Relaxed crystal structures

La2RuAu (Amm2), relaxed in r2SCAN:
{"group": "Amm2", "cell": {"a": 4.4, "b": 4.203, "c": 11.117}, "sites": [["La", "2a", 0, 0, 0], ["La", "2b", 0.5, 0, 0.2969], ["Ru", "2a", 0, 0, 0.7882], ["Au", "2b", 0.5, 0, 0.5878]]}

LiAu3Sn4 (P63mc), relaxed in r2SCAN:
{"group": "P6_3mc", "cell": {"a": 4.521, "c": 20.718}, "sites": [["Li", "2b", "1/3", "2/3", 0], ["Au", "2a", 0, 0, 0.0485], ["Au", "2b", "1/3", "2/3", 0.7283], ["Au", "2b", "1/3", "2/3", 0.8681], ["Sn", "2a", 0, 0, 0.1833], ["Sn", "2a", 0, 0, 0.4176], ["Sn", "2b", "1/3", "2/3", 0.3061], ["Sn", "2b", "1/3", "2/3", 0.5873]]}

Li2AuZn (F-43m), relaxed in r2SCAN:
{"group": "F-43m", "cell": {"a": 6.16}, "sites": [["Li", "4a", 0, 0, 0], ["Li", "4c", 0.25, 0.25, 0.25], ["Au", "4b", 0.5, 0.5, 0.5], ["Zn", "4d", 0.75, 0.75, 0.75]]}

Ta6RhAu (Pm-3), relaxed in r2SCAN:
{"group": "Pm-3", "cell": {"a": 5.173}, "sites": [["Ta", "6f", 0.2473, 0, 0.5], ["Rh", "1a", 0, 0, 0], ["Au", "1b", 0.5, 0.5, 0.5]]}

Cs2AuHg (Amm2), relaxed in r2SCAN:
{"group": "Amm2", "cell": {"a": 5.075, "b": 5.282, "c": 13.301}, "sites": [["Cs", "2a", 0, 0, 0], ["Cs", "2b", 0.5, 0, 0.2869], ["Au", "2a", 0, 0, 0.6976], ["Hg", "2b", 0.5, 0, 0.5869]]}

Ca4Au5Ge3 (Cm), relaxed in r2SCAN:
{"group": "Cm", "cell": {"a": 10.682, "b": 4.525, "c": 10.648, "beta": 94.77}, "sites": [["Ca", "2a", 0, 0, 0], ["Ca", "2a", 0.2009, 0, 0.2829], ["Ca", "2a", 0.4941, 0, 0.4929], ["Ca", "2a", 0.7004, 0, 0.7884], ["Au", "2a", 0.1944, 0, 0.5786], ["Au", "2a", 0.4119, 0, 0.793], ["Au", "2a", 0.4931, 0, 0.1926], ["Au", "2a", 0.7163, 0, 0.0729], ["Au", "2a", 0.9043, 0, 0.3047], ["Ge", "2a", 0.2968, 0, 0.9984], ["Ge", "2a", 0.794, 0, 0.514], ["Ge", "2a", 0.9822, 0, 0.6939]]}

Na2AuZn (C2/m), relaxed in r2SCAN:
{"group": "C2/m", "cell": {"a": 10.836, "b": 4.539, "c": 8.478, "beta": 120.13}, "sites": [["Na", "2a", 0, 0, 0], ["Na", "2c", 0, 0, 0.5], ["Na", "4i", 0.3718, 0, 0.1585], ["Au", "4i", 0.3051, 0, 0.7546], ["Zn", "4i", 0.2464, 0, 0.4121]]}

Li5Au6Ge (Immm), relaxed in r2SCAN:
{"group": "Immm", "cell": {"a": 4.364, "b": 6.388, "c": 13.049}, "sites": [["Li", "2a", 0, 0, 0], ["Li", "4i", 0, 0, 0.338], ["Li", "4j", 0.5, 0, 0.1697], ["Au", "4h", 0, 0.2653, 0.5], ["Au", "8l", 0, 0.2418, 0.1705], ["Ge", "2d", 0.5, 0, 0.5]]}

Ta6AgAu (Pm-3), relaxed in r2SCAN:
{"group": "Pm-3", "cell": {"a": 5.212}, "sites": [["Ta", "6f", 0.251, 0, 0.5], ["Ag", "1a", 0, 0, 0], ["Au", "1b", 0.5, 0.5, 0.5]]}
